Relaxed structures from a DFT study of Hg on Ga's site in Ga2O3 (C2/m)

They can include metastable forms and reference structures, such as a clean host or a free molecule. Learned potentials proposed many of the starting structures, and made any amorphous part.

A periodic cell (Ga67HgO102, charge -1), relaxed in HSE06:
170
Lattice="-3.3507 -4.5598 -11.2842 -1.3888 -12.1593 5.641 -10.8679 6.0797 -5.6454" pbc="T T T"
Ga -13.514 1.516 -15.265
O -13.054 -4.569 -13.501
O -13.071 -1.523 -13.495
O -13.05 1.524 -13.491
Ga -10.185 -3.055 -12.951
Ga -10.183 -0.017 -12.952
O -9.183 -4.567 -12.673
O -9.204 -1.539 -12.652
Ga -13.403 -6.088 -12.342
Ga -13.412 -3.047 -12.343
Ga -13.407 0.002 -12.334
O -11.511 -6.092 -11.661
O -5.379 -4.559 -11.652
O -11.534 -3.039 -11.663
O -11.529 -0.011 -11.653
O -13.559 -7.605 -10.937
O -7.428 -6.076 -10.946
O -13.576 -4.56 -10.94
O -7.442 -3.054 -10.911
O -13.585 -1.521 -10.931
Ga -11.698 -10.662 -10.259
Ga -11.699 -4.543 -10.263
Ga -11.671 -7.603 -10.239
Ga -5.546 -6.078 -10.226
Ga -5.527 -3.032 -10.247
Ga -11.697 -1.513 -10.247
Ga -11.699 1.522 -10.235
O -9.801 -4.526 -9.975
O -3.629 -6.084 -9.918
O -9.788 -1.514 -9.917
O -9.797 1.511 -9.908
O -9.746 -7.6 -9.836
Ga -8.783 -9.174 -9.666
Ga -8.784 -6.026 -9.671
Ga -8.793 -3.031 -9.614
Ga -8.792 0.002 -9.628
O -12.044 -12.176 -9.084
O -12.063 -9.148 -9.125
O -5.884 -7.598 -9.061
O -12.064 -6.056 -9.127
O -5.824 -4.54 -9.1
O -12.044 -3.028 -9.09
O -5.874 -1.521 -9.079
O -12.047 0.003 -9.085
O -12.025 3.05 -9.075
O -8.149 -9.453 -7.997
O -8.149 -5.749 -8.003
O -8.331 0.022 -7.853
O -8.344 -12.233 -7.835
O -8.341 -2.968 -7.846
Ga -5.434 -13.683 -7.303
Ga -5.449 -10.651 -7.309
Ga -11.668 -9.164 -7.336
Ga -5.403 -7.6 -7.279
Ga -11.667 -6.037 -7.337
Ga -5.449 -4.553 -7.312
Ga -11.573 -3.026 -7.316
Ga -5.437 -1.516 -7.304
Ga -11.579 0.01 -7.315
Ga -11.568 3.044 -7.303
O -4.441 -12.168 -7.023
O -10.605 -10.643 -7.037
O -4.438 -9.142 -7.032
O -10.847 -7.601 -7.046
O -4.435 -6.06 -7.031
O -10.603 -4.558 -7.045
O -4.447 -3.033 -7.018
O -10.592 -1.505 -7.024
O -10.586 1.523 -7.019
O -10.578 4.559 -7.018
Hg -8.671 -7.601 -6.914
Ga -8.675 -13.713 -6.667
Ga -8.668 -10.698 -6.669
Ga -8.667 -4.503 -6.677
Ga -2.556 -3.042 -6.675
Ga -8.675 -1.485 -6.685
Ga -8.671 1.53 -6.692
O -6.766 -13.703 -5.998
O -6.743 -10.701 -5.984
O -12.95 -9.153 -5.983
O -12.946 -6.043 -5.981
O -6.744 -4.503 -5.992
O -6.771 -1.494 -6.006
O -6.776 1.522 -6.003
O -6.595 -7.603 -5.874
O -8.832 -12.212 -5.272
O -2.717 -4.566 -5.277
O -8.829 -2.992 -5.286
O -2.699 -1.514 -5.273
O -8.834 0.011 -5.285
O -8.831 3.032 -5.285
O -8.796 -9.33 -5.203
O -8.796 -5.873 -5.207
Ga -6.919 -12.162 -4.591
Ga -6.941 -9.124 -4.589
Ga -13.053 -7.598 -4.601
Ga -6.945 -6.079 -4.592
Ga -6.927 -3.037 -4.605
Ga -6.939 0 -4.602
Ga -6.949 3.032 -4.599
O -5 -15.196 -4.274
O -5.001 -12.177 -4.257
O -11.132 -7.6 -4.28
O -11.178 -4.551 -4.269
O -5.017 -3.021 -4.261
O -11.152 -1.528 -4.286
O -5.029 0.005 -4.263
O -11.154 1.52 -4.28
O -5.018 -9.138 -4.229
O -5.026 -6.068 -4.232
Ga -4.008 -13.686 -3.97
Ga -4.029 -10.65 -3.97
Ga -10.164 -9.14 -3.993
Ga -4.056 -7.601 -3.982
Ga -10.16 -6.061 -3.993
Ga -4.048 -4.551 -3.974
Ga -10.167 -3.046 -3.992
Ga -4.032 -1.507 -3.976
Ga -10.178 -0.005 -3.986
Ga -10.166 3.036 -3.986
O -7.233 -10.663 -3.415
O -7.319 -7.601 -3.418
O -7.237 -4.533 -3.424
O -7.276 -1.518 -3.445
O -7.291 1.512 -3.441
O -3.563 -13.681 -2.191
O -3.575 -10.644 -2.19
O -9.73 -9.12 -2.207
O -3.585 -7.6 -2.203
O -9.721 -6.075 -2.208
O -3.571 -4.551 -2.206
O -9.708 -3.044 -2.218
O -3.569 -1.521 -2.207
O -3.585 1.503 -2.198
Ga -6.827 -7.595 -1.661
Ga -6.808 -4.554 -1.658
Ga -6.822 -1.525 -1.674
Ga -6.812 -10.638 -1.647
O -5.832 -12.163 -1.353
O -5.837 -9.112 -1.355
O -5.829 -6.08 -1.372
O -11.96 -4.561 -1.38
O -5.828 -3.032 -1.339
Ga -10.057 -7.599 -1.066
Ga -3.918 -6.079 -1.054
Ga -10.048 -4.559 -1.055
Ga -3.937 -12.159 -1.028
Ga -3.929 -9.114 -1.041
Ga -3.911 -3.038 -1.049
Ga -3.917 -0.01 -1.045
O -2.043 -9.108 -0.364
O -8.178 -7.609 -0.372
O -2.041 -6.077 -0.37
O -8.156 -4.554 -0.371
O -2.031 -3.037 -0.35
O -10.224 -6.092 0.346
O -4.081 -4.558 0.339
O -4.105 -10.62 0.376
O -4.093 -7.593 0.375
Ga -2.196 -7.607 1.038
Ga -2.215 -10.636 1.056
Ga -2.203 -4.561 1.06
O -6.45 -6.115 1.32
O -6.433 -9.122 1.377
Ga -5.44 -10.632 1.674
Ga -5.435 -7.606 1.678
O -2.541 -12.165 2.209
O -2.549 -9.119 2.209
O -2.482 -6.099 2.187
Ga -2.08 -12.158 3.98

A periodic cell (Ga67HgO102, charge +1, net moment 2 μB), relaxed in HSE06:
170
Lattice="-3.3507 -4.5598 -11.2842 -1.3888 -12.1593 5.641 -10.8679 6.0797 -5.6454" pbc="T T T"
Ga -13.52 1.516 -15.264
O -13.054 -4.563 -13.496
O -13.072 -1.52 -13.494
O -13.05 1.524 -13.492
Ga -10.171 -0.017 -12.95
Ga -10.172 -3.049 -12.949
O -9.183 -4.567 -12.658
O -9.182 -1.532 -12.657
Ga -13.405 -6.08 -12.339
Ga -13.395 -3.044 -12.34
Ga -13.39 0.004 -12.337
O -11.515 -3.04 -11.653
O -11.512 -0.002 -11.652
O -11.511 -6.087 -11.65
O -5.386 -4.565 -11.647
O -13.572 -7.603 -10.93
O -7.436 -6.082 -10.942
O -13.569 -4.558 -10.937
O -7.438 -3.049 -10.923
O -13.564 -1.519 -10.932
Ga -11.691 -10.656 -10.255
Ga -11.689 -4.545 -10.259
Ga -11.694 -7.599 -10.245
Ga -5.548 -6.079 -10.247
Ga -5.547 -3.047 -10.237
Ga -11.681 -1.516 -10.241
Ga -11.689 1.517 -10.238
O -9.769 -7.601 -9.855
O -3.641 -6.083 -9.911
O -9.78 -4.543 -9.925
O -9.772 -1.516 -9.915
O -9.776 1.512 -9.92
Ga -8.796 -9.142 -9.691
Ga -8.796 -6.06 -9.694
Ga -8.78 -3.03 -9.628
Ga -8.785 -0.002 -9.618
O -12.024 -12.166 -9.082
O -12.048 -9.137 -9.111
O -5.909 -7.6 -9.086
O -12.051 -6.062 -9.113
O -5.893 -4.565 -9.082
O -12.029 -3.034 -9.085
O -5.893 -1.529 -9.078
O -12.029 0.002 -9.083
O -12.002 3.046 -9.085
O -8.323 -12.197 -7.851
O -8.241 -9.278 -7.92
O -8.244 -5.921 -7.921
O -8.324 -3.002 -7.852
O -8.319 0.019 -7.849
Ga -5.436 -13.681 -7.305
Ga -5.44 -10.647 -7.307
Ga -11.642 -9.173 -7.337
Ga -5.364 -7.6 -7.347
Ga -11.644 -6.026 -7.338
Ga -5.442 -4.557 -7.306
Ga -11.57 -3.023 -7.311
Ga -5.442 -1.521 -7.304
Ga -11.568 0.008 -7.309
Ga -11.565 3.043 -7.305
O -10.724 -7.599 -7.101
O -4.448 -12.162 -7.018
O -10.578 -10.641 -7.028
O -4.438 -9.133 -7.018
O -4.436 -6.066 -7.017
O -10.583 -4.556 -7.03
O -4.453 -3.04 -7.014
O -10.577 -1.509 -7.019
O -10.576 1.525 -7.019
O -10.573 4.561 -7.029
Ga -8.66 -13.716 -6.688
Ga -8.671 -10.734 -6.662
Hg -8.687 -7.6 -6.675
Ga -8.677 -4.466 -6.664
Ga -2.55 -3.04 -6.686
Ga -8.668 -1.484 -6.688
Ga -8.668 1.528 -6.68
O -6.774 -13.688 -6.003
O -6.769 -10.654 -5.993
O -12.921 -9.13 -6.001
O -6.677 -7.599 -5.977
O -12.923 -6.068 -6.001
O -6.773 -4.547 -5.996
O -6.78 -1.513 -6.004
O -6.779 1.522 -5.998
O -8.828 -12.181 -5.275
O -2.7 -4.56 -5.282
O -8.834 -3.017 -5.277
O -2.7 -1.519 -5.28
O -8.832 0.008 -5.281
O -8.828 3.041 -5.281
O -8.813 -9.239 -5.224
O -8.816 -5.959 -5.225
Ga -6.924 -12.181 -4.59
Ga -13.071 -7.597 -4.605
Ga -6.903 -6.04 -4.55
Ga -6.93 -3.02 -4.597
Ga -6.942 0.006 -4.592
Ga -6.942 3.035 -4.592
Ga -6.899 -9.163 -4.547
O -5.027 -15.204 -4.268
O -5.019 -12.166 -4.265
O -5.008 -9.127 -4.264
O -11.129 -7.596 -4.324
O -5.012 -6.08 -4.266
O -11.168 -4.543 -4.279
O -5.025 -3.038 -4.266
O -11.163 -1.512 -4.274
O -5.033 -0.001 -4.27
O -11.161 1.524 -4.27
Ga -4.036 -13.688 -3.976
Ga -4.021 -10.653 -3.977
Ga -4.02 -7.603 -3.98
Ga -4.031 -4.553 -3.984
Ga -10.178 -3.027 -3.976
Ga -4.041 -1.516 -3.985
Ga -10.174 0.004 -3.982
Ga -10.166 3.04 -3.986
Ga -10.204 -9.131 -3.948
Ga -10.207 -6.059 -3.947
O -7.278 -7.6 -3.455
O -7.27 -10.664 -3.421
O -7.271 -4.536 -3.426
O -7.283 -1.516 -3.44
O -7.287 1.519 -3.435
O -3.575 -13.682 -2.201
O -3.575 -10.646 -2.201
O -9.71 -9.113 -2.198
O -3.578 -7.603 -2.205
O -9.709 -6.076 -2.198
O -3.576 -4.561 -2.212
O -9.71 -3.041 -2.208
O -3.572 -1.524 -2.215
O -3.574 1.503 -2.211
Ga -6.829 -7.599 -1.666
Ga -6.821 -4.552 -1.652
Ga -6.827 -1.521 -1.669
Ga -6.822 -10.645 -1.642
O -5.838 -12.166 -1.367
O -5.838 -9.118 -1.384
O -5.838 -6.079 -1.386
O -11.965 -4.561 -1.38
O -5.834 -3.035 -1.349
Ga -3.921 -6.084 -1.059
Ga -3.914 -3.042 -1.067
Ga -3.919 -0.01 -1.059
Ga -3.937 -12.162 -1.042
Ga -3.926 -9.121 -1.048
Ga -10.059 -7.596 -1.036
Ga -10.058 -4.553 -1.042
O -2.039 -9.116 -0.364
O -8.167 -7.6 -0.368
O -2.04 -6.076 -0.364
O -8.162 -4.555 -0.361
O -2.037 -3.04 -0.364
O -4.088 -4.56 0.34
O -4.097 -10.635 0.362
O -4.092 -7.597 0.358
O -10.224 -6.087 0.355
Ga -2.215 -10.63 1.049
Ga -2.205 -7.598 1.045
Ga -2.2 -4.565 1.037
O -6.421 -9.126 1.368
O -6.429 -6.099 1.357
Ga -5.434 -10.643 1.66
Ga -5.429 -7.613 1.656
O -2.523 -12.162 2.201
O -2.55 -9.115 2.206
O -2.546 -6.078 2.202
Ga -2.086 -12.158 3.981

A periodic cell (Ga67HgO102, charge +1, net moment 2 μB), relaxed in HSE06:
170
Lattice="-3.3507 -4.5598 -11.2842 -1.3888 -12.1593 5.641 -10.8679 6.0797 -5.6454" pbc="T T T"
Ga -13.519 1.518 -15.263
O -13.054 -4.562 -13.496
O -13.071 -1.518 -13.494
O -13.05 1.526 -13.492
Ga -10.172 -3.047 -12.948
Ga -10.17 -0.015 -12.95
O -9.182 -4.565 -12.658
O -9.181 -1.531 -12.656
Ga -13.404 -6.078 -12.339
Ga -13.394 -3.043 -12.34
Ga -13.39 0.005 -12.337
O -11.514 -3.038 -11.653
O -11.511 -0.001 -11.652
O -11.51 -6.086 -11.65
O -5.386 -4.564 -11.647
O -13.572 -7.602 -10.93
O -7.435 -6.081 -10.942
O -13.568 -4.557 -10.937
O -7.438 -3.048 -10.923
O -13.563 -1.517 -10.932
Ga -11.69 -10.654 -10.254
Ga -11.689 -4.543 -10.259
Ga -11.693 -7.598 -10.245
Ga -5.547 -6.077 -10.246
Ga -5.547 -3.046 -10.237
Ga -11.681 -1.514 -10.241
Ga -11.688 1.518 -10.238
O -9.768 -7.6 -9.855
O -3.64 -6.081 -9.911
O -9.779 -4.542 -9.925
O -9.771 -1.515 -9.915
O -9.775 1.513 -9.92
Ga -8.795 -9.141 -9.69
Ga -8.796 -6.058 -9.694
Ga -8.78 -3.028 -9.628
Ga -8.784 -0.001 -9.618
O -12.023 -12.165 -9.081
O -12.047 -9.136 -9.111
O -5.908 -7.599 -9.086
O -12.05 -6.06 -9.113
O -5.892 -4.563 -9.082
O -12.028 -3.032 -9.085
O -5.892 -1.528 -9.078
O -12.028 0.004 -9.083
O -12.002 3.047 -9.085
O -8.322 -12.196 -7.851
O -8.24 -9.277 -7.92
O -8.243 -5.92 -7.921
O -8.323 -3.001 -7.852
O -8.318 0.02 -7.849
Ga -5.435 -13.679 -7.305
Ga -5.439 -10.645 -7.307
Ga -11.641 -9.172 -7.337
Ga -5.363 -7.598 -7.347
Ga -11.643 -6.024 -7.338
Ga -5.441 -4.555 -7.306
Ga -11.569 -3.022 -7.311
Ga -5.441 -1.52 -7.304
Ga -11.568 0.01 -7.309
Ga -11.564 3.044 -7.305
O -10.723 -7.597 -7.1
O -4.447 -12.161 -7.018
O -10.577 -10.639 -7.028
O -4.438 -9.132 -7.018
O -4.435 -6.065 -7.017
O -10.582 -4.555 -7.03
O -4.452 -3.038 -7.014
O -10.577 -1.508 -7.019
O -10.575 1.526 -7.019
O -10.572 4.563 -7.029
Ga -8.66 -13.715 -6.688
Ga -8.67 -10.732 -6.662
Hg -8.686 -7.598 -6.675
Ga -8.676 -4.464 -6.664
Ga -2.549 -3.038 -6.686
Ga -8.667 -1.482 -6.688
Ga -8.667 1.529 -6.679
O -6.773 -13.687 -6.002
O -6.768 -10.653 -5.993
O -12.92 -9.129 -6.001
O -6.676 -7.598 -5.976
O -12.922 -6.066 -6.001
O -6.772 -4.546 -5.996
O -6.779 -1.512 -6.004
O -6.778 1.524 -5.998
O -8.828 -12.179 -5.275
O -2.699 -4.558 -5.282
O -8.833 -3.016 -5.277
O -2.7 -1.518 -5.279
O -8.831 0.009 -5.281
O -8.827 3.043 -5.281
O -8.812 -9.238 -5.224
O -8.815 -5.958 -5.225
Ga -6.924 -12.18 -4.59
Ga -13.07 -7.596 -4.604
Ga -6.929 -3.018 -4.597
Ga -6.941 0.007 -4.592
Ga -6.941 3.036 -4.592
Ga -6.898 -9.162 -4.547
Ga -6.902 -6.039 -4.55
O -5.026 -15.203 -4.268
O -5.018 -12.165 -4.265
O -5.007 -9.126 -4.263
O -11.128 -7.595 -4.324
O -5.011 -6.079 -4.266
O -11.167 -4.542 -4.279
O -5.024 -3.036 -4.266
O -11.162 -1.511 -4.274
O -5.032 0.001 -4.269
O -11.161 1.525 -4.27
Ga -4.036 -13.687 -3.976
Ga -4.021 -10.651 -3.977
Ga -4.019 -7.601 -3.98
Ga -4.03 -4.552 -3.984
Ga -10.177 -3.026 -3.976
Ga -4.04 -1.515 -3.985
Ga -10.173 0.006 -3.982
Ga -10.165 3.041 -3.986
Ga -10.203 -9.13 -3.948
Ga -10.207 -6.058 -3.947
O -7.277 -7.599 -3.455
O -7.269 -10.662 -3.421
O -7.27 -4.534 -3.426
O -7.282 -1.515 -3.44
O -7.286 1.52 -3.435
O -3.574 -13.681 -2.201
O -3.574 -10.644 -2.201
O -9.709 -9.111 -2.197
O -3.577 -7.602 -2.205
O -9.708 -6.075 -2.198
O -3.575 -4.56 -2.212
O -9.71 -3.039 -2.208
O -3.571 -1.523 -2.215
O -3.573 1.505 -2.211
Ga -6.828 -7.597 -1.666
Ga -6.82 -4.55 -1.652
Ga -6.826 -1.52 -1.669
Ga -6.821 -10.643 -1.642
O -5.838 -12.164 -1.367
O -5.837 -9.116 -1.384
O -5.837 -6.077 -1.386
O -11.964 -4.559 -1.38
O -5.833 -3.034 -1.349
Ga -3.92 -6.083 -1.059
Ga -3.913 -3.04 -1.067
Ga -3.918 -0.009 -1.059
Ga -3.937 -12.161 -1.042
Ga -3.925 -9.119 -1.048
Ga -10.058 -7.595 -1.036
Ga -10.057 -4.552 -1.042
O -2.039 -9.114 -0.364
O -8.166 -7.599 -0.368
O -2.039 -6.074 -0.364
O -8.161 -4.554 -0.36
O -2.036 -3.038 -0.363
O -4.088 -4.558 0.34
O -4.096 -10.634 0.362
O -4.091 -7.596 0.358
O -10.223 -6.086 0.355
Ga -2.214 -10.628 1.05
Ga -2.205 -7.597 1.045
Ga -2.199 -4.563 1.037
O -6.421 -9.124 1.368
O -6.428 -6.097 1.357
Ga -5.433 -10.641 1.66
Ga -5.428 -7.611 1.656
O -2.522 -12.16 2.201
O -2.549 -9.114 2.206
O -2.545 -6.077 2.202
Ga -2.085 -12.157 3.981

A periodic cell (Ga67HgO102, net moment 1 μB), relaxed in HSE06:
170
Lattice="-3.3507 -4.5598 -11.2842 -1.3888 -12.1593 5.641 -10.8679 6.0797 -5.6454" pbc="T T T"
Ga -13.52 1.512 -15.268
O -13.058 -4.565 -13.5
O -13.078 -1.522 -13.494
O -13.055 1.519 -13.494
Ga -10.18 -3.052 -12.946
Ga -10.181 -0.019 -12.946
O -9.182 -4.566 -12.675
O -9.193 -1.536 -12.655
Ga -13.401 -6.085 -12.345
Ga -13.409 -3.046 -12.342
Ga -13.407 0 -12.337
O -11.513 -6.087 -11.661
O -5.379 -4.561 -11.66
O -11.532 -3.034 -11.661
O -11.529 -0.008 -11.652
O -7.431 -6.075 -10.957
O -13.557 -7.605 -10.939
O -13.576 -4.556 -10.94
O -7.437 -3.053 -10.922
O -13.583 -1.52 -10.931
Ga -11.688 -10.655 -10.255
Ga -11.697 -4.539 -10.264
Ga -11.672 -7.594 -10.248
Ga -5.549 -6.078 -10.247
Ga -5.53 -3.041 -10.249
Ga -11.697 -1.513 -10.243
Ga -11.7 1.515 -10.236
O -9.799 -4.519 -9.972
O -9.751 -7.577 -9.853
O -3.636 -6.088 -9.922
O -9.789 -1.511 -9.919
O -9.804 1.5 -9.9
Ga -8.794 -9.133 -9.668
Ga -8.776 -6.015 -9.671
Ga -8.789 -3.023 -9.633
Ga -8.791 -0.003 -9.619
O -12.027 -12.166 -9.08
O -12.044 -9.134 -9.116
O -5.903 -7.602 -9.086
O -12.056 -6.058 -9.12
O -5.832 -4.55 -9.104
O -12.046 -3.028 -9.087
O -5.871 -1.534 -9.078
O -12.055 0.001 -9.081
O -12.016 3.046 -9.083
O -8.162 -5.77 -7.994
O -8.251 -9.31 -7.914
O -8.325 -2.949 -7.864
O -8.337 -12.193 -7.832
O -8.325 0.03 -7.848
Ga -5.445 -10.654 -7.303
Ga -11.642 -9.17 -7.336
Ga -5.394 -7.603 -7.33
Ga -11.636 -6.025 -7.345
Ga -5.453 -4.56 -7.317
Ga -11.572 -3.019 -7.316
Ga -5.436 -1.526 -7.303
Ga -11.579 0.013 -7.312
Ga -11.567 3.044 -7.307
O -10.74 -7.599 -7.098
O -4.441 -12.167 -7.026
O -10.596 -10.646 -7.017
O -4.447 -9.135 -7.025
O -4.447 -6.071 -7.022
O -10.586 -4.547 -7.044
O -4.45 -3.045 -7.014
O -10.588 -1.501 -7.02
O -10.584 1.525 -7.014
O -10.573 4.56 -7.029
Ga -8.666 -13.71 -6.677
Hg -8.685 -7.584 -6.74
Ga -8.651 -4.471 -6.726
Ga -2.552 -3.044 -6.686
Ga -8.672 -1.475 -6.688
Ga -8.67 1.531 -6.678
Ga -8.68 -10.711 -6.623
O -6.765 -13.698 -6.004
O -6.754 -10.687 -5.985
O -12.928 -9.137 -6
O -6.688 -7.611 -5.966
O -12.919 -6.064 -6.004
O -6.757 -4.523 -5.99
O -6.773 -1.5 -6.004
O -6.774 1.522 -5.991
O -8.829 -12.219 -5.264
O -2.711 -4.562 -5.282
O -8.83 -3.011 -5.295
O -2.694 -1.52 -5.28
O -8.834 0.011 -5.281
O -8.828 3.037 -5.276
O -8.811 -5.949 -5.24
O -8.8 -9.368 -5.145
Ga -6.915 -12.183 -4.586
Ga -13.059 -7.604 -4.606
Ga -6.928 -6.054 -4.57
Ga -6.933 -3.026 -4.608
Ga -6.938 0.004 -4.594
Ga -6.941 3.035 -4.59
Ga -6.946 -9.174 -4.543
O -5.004 -15.2 -4.282
O -5.001 -12.177 -4.269
O -5.029 -9.129 -4.259
O -11.124 -7.612 -4.315
O -5.028 -6.079 -4.263
O -11.165 -4.555 -4.282
O -5.024 -3.03 -4.264
O -11.16 -1.523 -4.28
O -5.028 0.005 -4.265
O -11.163 1.518 -4.274
Ga -4.013 -13.69 -3.979
Ga -4.035 -10.648 -3.978
Ga -10.186 -9.156 -3.955
Ga -4.045 -7.605 -3.98
Ga -10.185 -6.072 -3.972
Ga -4.045 -4.555 -3.982
Ga -10.168 -3.04 -3.994
Ga -4.035 -1.513 -3.987
Ga -10.178 -0.003 -3.984
Ga -10.17 3.033 -3.986
O -7.221 -10.693 -3.395
O -7.291 -7.602 -3.443
O -7.269 -4.538 -3.43
O -7.283 -1.518 -3.444
O -7.289 1.517 -3.435
O -3.564 -13.687 -2.201
O -3.582 -10.644 -2.2
O -9.721 -9.115 -2.188
O -3.59 -7.602 -2.204
O -9.71 -6.079 -2.207
O -3.585 -4.56 -2.21
O -9.707 -3.044 -2.221
O -3.568 -1.523 -2.219
O -3.574 1.509 -2.206
Ga -6.829 -7.602 -1.665
Ga -6.817 -4.554 -1.66
Ga -6.824 -1.522 -1.673
Ga -6.805 -10.654 -1.624
O -5.837 -9.117 -1.365
O -5.838 -6.081 -1.383
O -11.956 -4.563 -1.389
O -5.834 -3.036 -1.353
O -5.825 -12.178 -1.346
Ga -3.927 -6.082 -1.052
Ga -10.048 -4.556 -1.053
Ga -3.917 -3.036 -1.061
Ga -3.917 -0.009 -1.057
Ga -3.927 -12.166 -1.041
Ga -3.927 -9.119 -1.043
Ga -10.057 -7.596 -1.043
O -2.041 -9.113 -0.365
O -8.168 -7.603 -0.366
O -2.046 -6.076 -0.364
O -8.156 -4.555 -0.367
O -2.037 -3.042 -0.364
O -4.091 -4.559 0.346
O -4.094 -10.633 0.366
O -4.094 -7.596 0.369
O -10.219 -6.09 0.35
Ga -2.208 -10.634 1.046
Ga -2.205 -7.602 1.045
Ga -2.205 -4.566 1.042
O -6.431 -6.092 1.35
O -6.421 -9.119 1.376
Ga -5.431 -10.635 1.665
Ga -5.431 -7.601 1.676
O -2.522 -12.166 2.195
O -2.547 -9.12 2.205
O -2.534 -6.086 2.201
Ga -2.08 -12.159 3.973
Ga -2.08 -9.125 3.978
